Relaxed structures: Fm-3m Rb2O(111) on I-42d MgGeP2(110)

7 cells of Rb2O(111) on 3 of MgGeP2(110), with [1-21] along [1-10]; the film is strained by −1.1% and −4.3% in the plane and +4.5% along its normal. The learned potential PET-MAD placed the film on the substrate, for up to three pairs of terminations. DFT then relaxed up to 6 Å on each side of the interface, with the rest of the substrate held and the rest of the film rigid, and the same atoms of each slab alone.

The interface (27 Ge, 27 Mg, 35 O, 54 P and 70 Rb atoms), relaxed in r2SCAN+rVV10:
213
Lattice="4.9471 6.4462 0 -15.0726 6.4462 0 0 0 51.84" pbc="T T F"
P -8.509 3.839 6.698
P -1.835 3.839 6.698
P -10.235 10.285 6.698
P -12.502 7.289 7.07
P -5.828 7.289 7.07
P 0.845 7.289 7.07
Mg -8.159 6.226 7.374
Mg -1.486 6.226 7.374
Mg -9.885 12.672 7.374
Ge -3.73 3.086 7.501
Ge -12.13 9.532 7.501
Ge -5.456 9.532 7.501
Mg -0.878 3.228 9.008
P -5.184 4.101 8.954
P 1.49 4.101 8.954
Mg -9.277 9.674 9.008
Mg -2.604 9.674 9.008
P -6.91 10.548 8.954
Ge -11.708 6.43 9.086
Ge -5.035 6.43 9.086
Ge 1.638 6.43 9.086
P -1.105 0.72 9.271
P -9.504 7.166 9.271
P -2.831 7.166 9.271
P -12.834 7.145 11.014
P -6.16 7.145 11.014
P 0.513 7.145 11.014
Mg -4.205 3.22 11.157
Mg 2.468 3.22 11.157
P -8.492 4.115 11.239
P -1.818 4.115 11.239
Ge -15.049 6.443 11.168
Ge -8.376 6.443 11.168
Ge -1.702 6.443 11.168
Mg -5.932 9.666 11.157
P -10.218 10.561 11.239
P -0.975 0.903 13.059
P -9.375 7.349 13.059
P -2.701 7.349 13.059
Ge -7.536 3.223 13.182
Ge -0.863 3.223 13.182
Mg -11.736 6.446 13.182
Mg -5.063 6.446 13.182
Mg 1.61 6.446 13.182
Ge -9.262 9.669 13.182
P -5.324 3.932 13.305
P 1.349 3.932 13.305
P -7.05 10.378 13.305
P -8.661 3.932 15.091
P -1.988 3.932 15.091
P -10.387 10.378 15.091
Mg 0 0 15.213
Ge -4.2 3.223 15.213
Ge 2.474 3.223 15.213
Mg -8.399 6.446 15.213
Mg -1.726 6.446 15.213
Ge -5.926 9.669 15.213
P -12.711 7.349 15.336
P -6.038 7.349 15.336
P 0.635 7.349 15.336
P -5.175 4.126 17.122
P 1.498 4.126 17.122
P -6.901 10.572 17.122
Mg -7.536 3.223 17.245
Mg -0.863 3.223 17.245
Ge -11.736 6.446 17.245
Ge -5.063 6.446 17.245
Ge 1.61 6.446 17.245
Mg -9.262 9.669 17.245
P -1.125 0.709 17.367
P -9.524 7.155 17.367
P -2.851 7.155 17.367
Ge -8.393 6.421 19.247
Ge -1.712 6.421 19.248
P -12.843 7.131 19.195
P -6.178 7.139 19.186
P 0.5 7.139 19.184
Mg -4.191 3.225 19.272
Mg -12.589 9.663 19.269
Mg -5.928 9.672 19.28
Ge -10.115 12.875 19.255
P -8.502 4.1 19.415
P -1.819 4.101 19.427
P -10.22 10.551 19.421
P -0.98 0.903 21.147
P -9.392 7.335 21.132
P -2.699 7.344 21.136
Ge -7.502 3.213 21.339
Ge -9.225 9.65 21.343
Ge -0.818 3.224 21.361
P -5.289 3.976 21.448
P 1.394 3.975 21.446
Mg -11.757 6.503 21.449
Mg -5.06 6.519 21.415
Mg 1.603 6.519 21.421
P -7.014 10.402 21.472
Ge -3.937 2.833 22.878
Mg -8.072 6.173 22.867
Ge -12.37 9.263 22.9
Mg -9.838 12.627 22.929
Mg -1.429 6.248 22.951
Ge -5.702 9.268 22.958
P -8.567 3.719 23.372
P -1.884 3.752 23.392
P -10.288 10.149 23.372
P -5.95 7.184 23.724
P 0.746 7.244 23.731
P -12.664 7.225 23.75
Rb -7.647 11.055 26.225
Rb -1.151 1.289 26.28
Rb -4.622 3.987 26.334
Rb -3.951 8.436 26.404
Rb -0.303 5.576 26.51
Rb -8.148 6.731 26.539
Rb -11.692 9.347 26.489
O -2.884 6.074 27.735
O -10.075 11.581 27.703
O -3.532 1.518 27.823
O 0.692 3.325 27.787
O -7.127 4.306 27.79
O -6.514 8.858 27.795
O -10.685 7.074 27.858
Rb -13.416 7.256 28.462
Rb -1.23 8.247 28.528
Rb -9.825 4.554 28.551
Rb 2.398 5.472 28.573
Rb -1.969 3.613 28.683
Rb -5.5 6.391 28.658
Rb -9.105 9.18 28.726
Rb 0.756 3.336 30.623
Rb -7.155 4.269 30.638
Rb -2.842 6.145 30.647
Rb -10.766 7.031 30.655
Rb 1.385 7.938 30.664
Rb -6.444 8.893 30.666
Rb -10.063 11.683 30.651
O -1.885 3.673 31.715
O -9.758 4.594 31.715
O 2.389 5.515 31.715
O -5.485 6.436 31.715
O -13.358 7.357 31.715
O -1.211 8.278 31.715
O -9.084 9.198 31.715
Rb -0.911 1.213 32.724
Rb -4.511 3.976 32.724
Rb -0.237 5.818 32.724
Rb -8.111 6.738 32.724
Rb -3.837 8.58 32.724
Rb -11.71 9.501 32.724
Rb -7.437 11.343 32.724
Rb -1.882 3.675 34.74
Rb -9.755 4.596 34.74
Rb 2.392 5.517 34.74
Rb -5.482 6.438 34.74
Rb -13.355 7.359 34.74
Rb -1.208 8.279 34.74
Rb -9.081 9.2 34.74
O -0.91 1.217 35.759
O -4.509 3.98 35.759
O -0.236 5.822 35.759
O -8.109 6.743 35.759
O -3.836 8.585 35.759
O -11.709 9.505 35.759
O -7.435 11.347 35.759
Rb -3.535 1.52 36.768
Rb 0.738 3.362 36.768
Rb -7.135 4.283 36.768
Rb -2.862 6.125 36.768
Rb -10.735 7.045 36.768
Rb -6.461 8.887 36.768
Rb -10.061 11.65 36.768
Rb -0.906 1.219 38.783
Rb -4.506 3.982 38.783
Rb -0.233 5.824 38.783
Rb -8.106 6.745 38.783
Rb -3.833 8.586 38.783
Rb -11.706 9.507 38.783
Rb -7.432 11.349 38.783
O -3.534 1.524 39.803
O 0.739 3.366 39.803
O -7.134 4.287 39.803
O -2.86 6.129 39.803
O -10.733 7.05 39.803
O -6.46 8.892 39.803
O -10.06 11.654 39.803
Rb -1.875 3.685 40.84
Rb -9.748 4.606 40.84
Rb 2.398 5.527 40.84
Rb -5.475 6.447 40.84
Rb -13.348 7.368 40.84
Rb -1.201 8.289 40.84
Rb -9.075 9.21 40.84
Rb -3.495 1.575 42.876
Rb 0.778 3.416 42.876
Rb -7.095 4.337 42.876
Rb -2.822 6.179 42.876
Rb -10.695 7.1 42.876
Rb -6.421 8.941 42.876
Rb -10.021 11.704 42.876
O -1.861 3.711 43.868
O -9.734 4.632 43.868
O 2.412 5.553 43.868
O -5.461 6.474 43.868
O -13.334 7.394 43.868
O -1.188 8.315 43.868
O -9.061 9.236 43.868
Rb -0.859 1.282 45.087
Rb -4.459 4.045 45.087
Rb -0.185 5.887 45.087
Rb -8.058 6.808 45.087
Rb -3.785 8.649 45.087
Rb -11.658 9.57 45.087
Rb -7.385 11.412 45.087

The strained slab of Fm-3m Rb2O(111) alone (35 O and 70 Rb atoms), relaxed in r2SCAN+rVV10:
105
Lattice="4.9471 6.4462 0 -15.0726 6.4462 0 0 0 32" pbc="T T F"
Rb -0.961 1.151 6.768
Rb -4.559 3.919 6.766
Rb -0.284 5.759 6.767
Rb -8.158 6.68 6.767
Rb -3.888 8.522 6.767
Rb -11.76 9.441 6.767
Rb -7.487 11.284 6.769
O 0.713 3.334 7.91
O -7.161 4.256 7.909
O -2.888 6.097 7.908
O -10.761 7.018 7.91
O 1.386 7.938 7.909
O -6.487 8.859 7.91
O -10.087 11.622 7.911
Rb -1.916 3.635 8.912
Rb -9.789 4.557 8.914
Rb 2.357 5.476 8.917
Rb -5.516 6.397 8.916
Rb -13.389 7.32 8.916
Rb -1.244 8.239 8.91
Rb -9.117 9.159 8.915
Rb -3.537 1.526 10.934
Rb 0.736 3.366 10.936
Rb -7.136 4.286 10.935
Rb -2.861 6.129 10.935
Rb -10.735 7.049 10.936
Rb -6.462 8.892 10.934
Rb -10.061 11.655 10.934
O -1.879 3.685 11.959
O -9.752 4.606 11.959
O 2.394 5.527 11.959
O -5.479 6.447 11.959
O -13.352 7.368 11.959
O -1.205 8.289 11.959
O -9.079 9.21 11.959
Rb -0.905 1.225 12.968
Rb -4.505 3.987 12.968
Rb -0.231 5.829 12.968
Rb -8.105 6.75 12.968
Rb -3.831 8.592 12.968
Rb -11.704 9.513 12.968
Rb -7.431 11.354 12.968
Rb -1.876 3.687 14.983
Rb -9.749 4.607 14.983
Rb 2.397 5.528 14.983
Rb -5.476 6.449 14.983
Rb -13.349 7.37 14.983
Rb -1.202 8.291 14.983
Rb -9.075 9.212 14.983
O -0.904 1.229 16.003
O -4.503 3.992 16.003
O -0.23 5.833 16.003
O -8.103 6.754 16.003
O -3.83 8.596 16.003
O -11.703 9.517 16.003
O -7.429 11.359 16.003
Rb -3.53 1.532 17.012
Rb 0.744 3.373 17.012
Rb -7.129 4.294 17.012
Rb -2.856 6.136 17.012
Rb -10.729 7.057 17.012
Rb -6.456 8.899 17.012
Rb -10.055 11.661 17.012
Rb -0.901 1.231 19.027
Rb -4.5 3.994 19.027
Rb -0.227 5.835 19.027
Rb -8.1 6.756 19.027
Rb -3.827 8.598 19.027
Rb -11.7 9.519 19.027
Rb -7.426 11.361 19.027
O -3.528 1.536 20.047
O 0.745 3.378 20.047
O -7.128 4.299 20.047
O -2.854 6.14 20.047
O -10.727 7.061 20.047
O -6.454 8.903 20.047
O -10.054 11.666 20.047
Rb -1.869 3.696 21.084
Rb -9.742 4.617 21.084
Rb 2.404 5.538 21.084
Rb -5.469 6.459 21.084
Rb -13.342 7.38 21.084
Rb -1.195 8.301 21.084
Rb -9.069 9.222 21.084
Rb -3.49 1.586 23.12
Rb 0.784 3.428 23.12
Rb -7.089 4.349 23.12
Rb -2.816 6.191 23.12
Rb -10.689 7.111 23.12
Rb -6.416 8.953 23.12
Rb -10.015 11.716 23.12
O -1.855 3.723 24.112
O -9.729 4.643 24.112
O 2.418 5.564 24.112
O -5.455 6.485 24.112
O -13.328 7.406 24.112
O -1.182 8.327 24.112
O -9.055 9.248 24.112
Rb -0.853 1.294 25.331
Rb -4.453 4.056 25.331
Rb -0.179 5.898 25.331
Rb -8.052 6.819 25.331
Rb -3.779 8.661 25.331
Rb -11.652 9.582 25.331
Rb -7.379 11.424 25.331
